Relaxed structures: P-3m1 HfSe2(0001) on F-43m BAs(110)

5 cells of HfSe2(0001) on 4 of BAs(110), with [1-100] along [1-10]; the film is strained by +4.0% and +1.8% in the plane and −1.9% along its normal. The learned potential PET-MAD placed the film on the substrate, for up to three pairs of terminations. DFT then relaxed up to 6 Å on each side of the interface, with the rest of the substrate held and the rest of the film rigid, and the same atoms of each slab alone.

The interface (56 As, 56 B, 20 Hf and 40 Se atoms), relaxed in r2SCAN+rVV10:
172
Lattice="-6.7606 0 0 -3.3803 -9.5609 0 0 0 60.48" pbc="T T F"
As -6.764 -8.444 6.912
As -3.384 -8.444 6.912
As -6.764 -3.664 6.912
As -3.384 -3.664 6.912
B -8.454 -7.442 7.439
B -5.073 -7.442 7.439
B -5.073 -2.662 7.439
B -1.693 -2.662 7.439
B -6.762 -4.785 8.738
B -3.381 -4.785 8.738
B -3.381 -0.005 8.738
B -0.001 -0.005 8.738
As -8.451 -5.95 8.753
As -5.071 -5.95 8.753
As -5.071 -1.169 8.753
As -1.69 -1.169 8.753
As -6.758 -8.373 10.439
As -3.378 -8.373 10.439
As -6.758 -3.592 10.439
As -3.378 -3.592 10.439
B -8.448 -7.178 10.456
B -5.068 -7.178 10.456
B -5.068 -2.397 10.456
B -1.688 -2.397 10.456
As -8.451 -5.976 12.132
As -5.07 -5.976 12.132
B -6.761 -4.78 12.132
B -3.38 -4.78 12.132
As -5.07 -1.195 12.132
As -1.69 -1.195 12.132
B -3.38 0 12.132
B 0 0 12.132
As -6.761 -8.366 13.822
As -3.38 -8.366 13.822
B -8.451 -7.171 13.822
B -5.07 -7.171 13.822
As -6.761 -3.585 13.822
As -3.38 -3.585 13.822
B -5.07 -2.39 13.822
B -1.69 -2.39 13.822
As -8.451 -5.976 15.512
As -5.07 -5.976 15.512
B -6.761 -4.78 15.512
B -3.38 -4.78 15.512
As -5.07 -1.195 15.512
As -1.69 -1.195 15.512
B -3.38 0 15.512
B 0 0 15.512
As -6.761 -8.366 17.202
As -3.38 -8.366 17.202
B -8.451 -7.171 17.202
B -5.07 -7.171 17.202
As -6.761 -3.585 17.202
As -3.38 -3.585 17.202
B -5.07 -2.39 17.202
B -1.69 -2.39 17.202
As -8.451 -5.976 18.892
As -5.07 -5.976 18.892
B -6.761 -4.78 18.892
B -3.38 -4.78 18.892
As -5.07 -1.195 18.892
As -1.69 -1.195 18.892
B -3.38 0 18.892
B 0 0 18.892
As -6.761 -8.366 20.582
As -3.38 -8.366 20.582
B -8.451 -7.171 20.582
B -5.07 -7.171 20.582
As -6.761 -3.585 20.582
As -3.38 -3.585 20.582
B -5.07 -2.39 20.582
B -1.69 -2.39 20.582
As -8.451 -5.976 22.272
As -5.07 -5.976 22.272
B -6.761 -4.78 22.272
B -3.38 -4.78 22.272
As -5.07 -1.195 22.272
As -1.69 -1.195 22.272
B -3.38 0 22.272
B 0 0 22.272
As -6.761 -8.366 23.963
As -3.38 -8.366 23.963
B -8.451 -7.171 23.963
B -5.07 -7.171 23.963
As -6.761 -3.585 23.963
As -3.38 -3.585 23.963
B -5.07 -2.39 23.963
B -1.69 -2.39 23.963
B -6.761 -4.789 25.64
B -3.38 -4.791 25.638
B -6.761 -0.01 25.639
B -3.38 -0.009 25.639
As -8.45 -5.981 25.657
As -5.071 -5.981 25.659
As -5.07 -1.2 25.658
As -1.691 -1.2 25.658
As -6.761 -8.348 27.345
As -3.38 -8.344 27.34
B -8.45 -7.175 27.344
B -5.071 -7.175 27.348
As -6.761 -3.564 27.344
As -3.381 -3.566 27.341
B -5.07 -2.394 27.345
B -1.692 -2.394 27.345
B -6.761 -5.063 28.665
B -3.38 -5.066 28.658
B -6.76 -0.281 28.659
B -3.381 -0.287 28.665
As -8.449 -6.073 29.182
As -5.072 -6.069 29.187
As -5.073 -1.293 29.186
As -1.687 -1.29 29.182
Se -6.708 -7.779 32.288
Se -3.337 -5.855 32.33
Se -6.706 -3.948 32.272
Se -3.338 -2.043 32.319
Se -6.71 -0.11 32.295
Hf -4.469 -7.77 33.818
Hf -7.842 -5.862 33.804
Hf -4.467 -3.943 33.821
Hf -1.085 -2.037 33.8
Hf -4.463 -0.121 33.811
Se -8.979 -7.771 35.318
Se -5.612 -5.858 35.322
Se -2.209 -3.945 35.315
Se -5.614 -2.031 35.319
Se -2.218 -0.126 35.317
Se -6.747 -7.77 38.413
Se -3.366 -5.858 38.413
Se -6.747 -3.946 38.413
Se -3.366 -2.034 38.413
Se -6.747 -0.121 38.413
Hf -4.503 -7.769 39.918
Hf -7.883 -5.856 39.918
Hf -4.503 -3.944 39.918
Hf -1.123 -2.032 39.918
Hf -4.503 -0.12 39.918
Se -9.021 -7.768 41.422
Se -5.64 -5.856 41.422
Se -2.26 -3.944 41.422
Se -5.64 -2.032 41.422
Se -2.26 -0.119 41.422
Se -6.747 -7.77 44.486
Se -3.366 -5.858 44.486
Se -6.747 -3.946 44.486
Se -3.366 -2.034 44.486
Se -6.747 -0.121 44.486
Hf -4.503 -7.769 45.991
Hf -7.883 -5.856 45.991
Hf -4.503 -3.944 45.991
Hf -1.123 -2.032 45.991
Hf -4.503 -0.12 45.991
Se -9.021 -7.768 47.494
Se -5.64 -5.856 47.494
Se -2.26 -3.944 47.494
Se -5.64 -2.032 47.494
Se -2.26 -0.119 47.494
Se -6.778 -7.764 50.592
Se -3.398 -5.851 50.592
Se -6.778 -3.939 50.592
Se -3.398 -2.027 50.592
Se -6.778 -0.115 50.592
Hf -4.538 -7.77 52.094
Hf -7.919 -5.857 52.094
Hf -4.538 -3.945 52.094
Hf -1.158 -2.033 52.094
Hf -4.538 -0.121 52.094
Se -9.054 -7.763 53.595
Se -5.674 -5.851 53.595
Se -2.293 -3.939 53.595
Se -5.674 -2.027 53.595
Se -2.293 -0.115 53.595

The strained slab of P-3m1 HfSe2(0001) alone (20 Hf and 40 Se atoms), relaxed in r2SCAN+rVV10:
60
Lattice="-6.7606 0 0 -3.3803 -9.5609 0 0 0 34.56" pbc="T T F"
Se -6.716 -7.771 6.623
Se -3.336 -5.858 6.622
Se -6.716 -3.946 6.622
Se -3.337 -2.034 6.622
Se -6.716 -0.121 6.622
Hf -4.471 -7.77 8.133
Hf -7.852 -5.858 8.132
Hf -4.471 -3.946 8.133
Hf -1.091 -2.034 8.131
Hf -4.471 -0.121 8.134
Se -8.987 -7.769 9.643
Se -5.607 -5.857 9.643
Se -2.226 -3.945 9.642
Se -5.607 -2.033 9.642
Se -2.226 -0.121 9.642
Se -6.742 -7.769 12.74
Se -3.362 -5.857 12.74
Se -6.742 -3.945 12.74
Se -3.362 -2.032 12.74
Se -6.742 -0.12 12.74
Hf -4.498 -7.767 14.245
Hf -7.879 -5.855 14.245
Hf -4.498 -3.943 14.245
Hf -1.118 -2.031 14.245
Hf -4.498 -0.118 14.245
Se -9.016 -7.767 15.748
Se -5.636 -5.855 15.748
Se -2.256 -3.942 15.748
Se -5.636 -2.03 15.748
Se -2.255 -0.118 15.748
Se -6.742 -7.769 18.813
Se -3.362 -5.857 18.813
Se -6.742 -3.945 18.813
Se -3.362 -2.032 18.813
Se -6.742 -0.12 18.813
Hf -4.498 -7.767 20.317
Hf -7.879 -5.855 20.317
Hf -4.498 -3.943 20.317
Hf -1.118 -2.031 20.317
Hf -4.498 -0.118 20.317
Se -9.016 -7.767 21.821
Se -5.636 -5.855 21.821
Se -2.256 -3.942 21.821
Se -5.636 -2.03 21.821
Se -2.255 -0.118 21.821
Se -6.774 -7.762 24.919
Se -3.393 -5.85 24.919
Se -6.774 -3.938 24.919
Se -3.393 -2.026 24.919
Se -6.774 -0.114 24.919
Hf -4.534 -7.768 26.42
Hf -7.914 -5.856 26.42
Hf -4.534 -3.944 26.42
Hf -1.154 -2.032 26.42
Hf -4.534 -0.12 26.42
Se -9.049 -7.762 27.921
Se -5.669 -5.85 27.921
Se -2.289 -3.938 27.921
Se -5.669 -2.026 27.921
Se -2.289 -0.114 27.921
